Relaxed surfaces of PbTe2 (Pa-3)

Miller indices refer to the conventional cell with roughly a = 7.7 Å. A slab's termination, or an adsorbate's site, needn't be the most stable one. Unless it was free, the lattice is the bulk crystal's, which may come from another functional.

A (100) slab (8 Pb and 16 Te atoms), relaxed in r2SCAN+rVV10:
24
Lattice="7.6834 0 0 0 7.6834 0 0 0 27.5365" pbc="T T F"
Te 3.069 0.767 7.322
Te 0.772 4.609 7.322
Pb 3.795 3.83 7.964
Pb 0.047 7.672 7.964
Te 6.881 3.029 8.925
Te 4.645 6.87 8.925
Te 3.098 3.083 10.829
Te 0.743 6.925 10.829
Pb 3.85 0.017 11.794
Pb 7.675 3.859 11.794
Te 6.887 0.799 12.514
Te 4.638 4.641 12.514
Te 3.046 0.799 15.022
Te 0.796 4.641 15.022
Pb 0.008 0.017 15.743
Pb 3.834 3.859 15.743
Te 6.94 3.083 16.707
Te 4.585 6.925 16.707
Te 3.039 3.029 18.612
Te 0.803 6.87 18.612
Pb 7.637 3.83 19.573
Pb 3.888 7.672 19.573
Te 6.911 0.767 20.215
Te 4.614 4.609 20.215

A (511) slab (28 Pb and 56 Te atoms), relaxed in r2SCAN+rVV10 with the first 46 atoms held:
84
Lattice="10.866 0 0 5.433 28.2307 0 0 0 28.087" pbc="T T F"
Te 9.275 11.808 11.646
Te 9.741 25.923 11.646
Pb 2.716 0.523 11.672
Pb 8.149 0.523 11.672
Te 1.125 3.353 11.699
Pb 5.433 14.638 11.672
Pb 10.866 14.638 11.672
Te 12.457 17.469 11.699
Te 5.433 2.27 12.005
Te 2.716 10.725 11.952
Te 10.866 21.778 12.818
Te 2.716 13.324 12.871
Te 3.842 6.58 13.125
Te 4.308 20.695 13.125
Pb 5.433 9.41 13.151
Pb 10.866 9.41 13.151
Te 7.024 12.241 13.177
Pb 8.149 23.526 13.151
Pb 13.582 23.526 13.151
Te 11.991 26.356 13.177
Te 8.149 5.497 13.431
Te 5.433 25.273 13.484
Te 8.149 8.096 14.35
Te 5.433 16.55 14.297
Te 9.275 1.352 14.603
Pb 5.433 4.182 14.63
Pb 10.866 4.182 14.63
Te 9.741 15.467 14.603
Pb 8.149 18.298 14.63
Pb 13.582 18.298 14.63
Te 1.591 7.013 14.656
Te 6.558 21.128 14.656
Te 2.716 0.269 14.91
Te 10.866 20.045 14.962
Te 2.716 2.868 15.828
Te 10.866 11.322 15.776
Te 7.024 1.785 16.135
Te 4.308 10.239 16.082
Pb 2.716 13.07 16.108
Pb 8.149 13.07 16.108
Te 11.991 15.9 16.135
Te 9.275 24.355 16.082
Pb 5.433 27.185 16.108
Pb 10.866 27.185 16.108
Te 5.433 14.817 16.441
Te 13.582 23.272 16.388
Te 14.719 27.508 7.601
Te 8.087 26.529 7.708
Pb 10.763 1.893 7.753
Te 2.657 0.915 8.539
Pb 5.507 25.012 8.781
Te 6.944 0.031 8.852
Te 9.312 22.458 8.875
Pb 10.839 25.394 8.85
Te 13.514 21.275 9.156
Te 13.574 23.881 10.026
Te 3.856 17.015 10.242
Pb 10.83 20.103 10.269
Te 9.648 2.971 10.352
Pb 5.272 19.869 10.352
Te 7.022 22.663 10.375
Te 8.146 16.036 10.67
Te 5.41 26.825 11.208
Te 8.073 18.597 11.662
Te 5.335 6.172 17.131
Te 13.552 25.889 17.212
Te 9.602 5.018 17.418
Pb 8.085 7.925 17.42
Pb 2.541 7.745 17.48
Te 6.565 10.715 17.55
Pb 10.944 22.359 17.681
Te 7.134 24.873 17.763
Te 10.787 9.56 17.862
Te 10.817 0.988 18.478
Pb 8.059 2.584 18.891
Pb 2.661 2.76 18.883
Te 11.845 5.423 18.951
Te 9.79 28.075 18.975
Te 5.373 4.397 19.21
Te 10.876 23.983 20.164
Pb 13.494 25.583 20.217
Pb 8.384 25.77 20.339
Te 6.695 0.032 20.428
Te 5.41 27.422 20.526

A (210) slab (12 Pb and 24 Te atoms), relaxed in r2SCAN+rVV10 with the first 16 atoms held:
36
Lattice="7.6834 0 0 0 17.1806 0 0 0 27.8698" pbc="T T F"
Te 3.046 2.074 11.653
Te 0.796 10.664 11.653
Pb 0 1.718 12.72
Pb 3.842 10.308 12.72
Te 4.637 1.362 13.788
Te 6.888 9.953 13.788
Te 4.637 5.805 14.082
Te 6.888 14.395 14.082
Pb 0 6.872 14.438
Pb 3.842 15.463 14.438
Te 3.046 7.94 14.794
Te 0.796 16.53 14.794
Te 0.796 3.792 15.089
Te 3.046 12.382 15.089
Pb 3.842 3.436 16.156
Pb 0 12.026 16.156
Te 4.425 2.357 7.365
Pb 7.407 3.465 7.896
Te 2.839 4.486 8.042
Te 0.566 0.605 8.367
Pb 3.697 0.142 9.341
Te 6.673 16.889 10.44
Te 6.683 4.08 10.753
Te 4.604 12.767 10.821
Pb 3.496 5.104 10.95
Te 0.555 6.304 11.219
Pb 7.595 13.719 11.191
Te 3.033 14.861 11.655
Te 4.682 11.692 17.171
Te 6.839 3.324 17.328
Te 6.82 7.494 17.464
Pb 3.71 8.64 17.741
Te 2.945 5.568 18.207
Te 0.716 9.637 18.176
Pb 7.478 5.285 19.444
Te 4.584 4.176 19.915

A (201) slab (12 Pb and 24 Te atoms), relaxed in r2SCAN+rVV10 with the first 14 atoms held:
36
Lattice="7.6834 0 0 0 17.1806 0 0 0 25.1454" pbc="T T F"
Te 0.796 11.671 10.646
Te 4.637 8.946 11.063
Te 3.046 4.504 11.358
Pb 0 3.436 11.714
Pb 3.842 12.026 11.714
Te 4.637 2.369 12.07
Te 3.046 15.107 12.364
Te 6.888 12.382 12.781
Te 0.796 7.94 13.076
Pb 3.842 6.872 13.432
Pb 0 15.463 13.432
Te 6.888 5.805 13.788
Te 0.796 1.362 14.082
Te 4.637 15.818 14.499
Te 0.714 5.071 7.467
Te 2.882 14.728 8.141
Pb 3.604 5.058 8.406
Pb 7.541 13.648 8.471
Te 4.435 12.545 8.722
Te 3.055 7.942 9.007
Te 0.603 0.908 9.594
Te 6.764 5.561 9.598
Pb 3.558 17.046 10.014
Pb 0.031 8.396 10.117
Te 6.723 15.911 10.272
Te 2.881 11.578 14.874
Pb 3.873 1.912 15.029
Pb 7.399 10.443 15.131
Te 2.922 4.748 15.548
Te 4.445 9.4 15.551
Te 6.897 2.367 16.139
Te 0.594 14.944 16.424
Pb 7.445 5.25 16.74
Pb 3.699 13.841 16.674
Te 6.724 12.761 17.004
Te 4.556 5.238 17.678
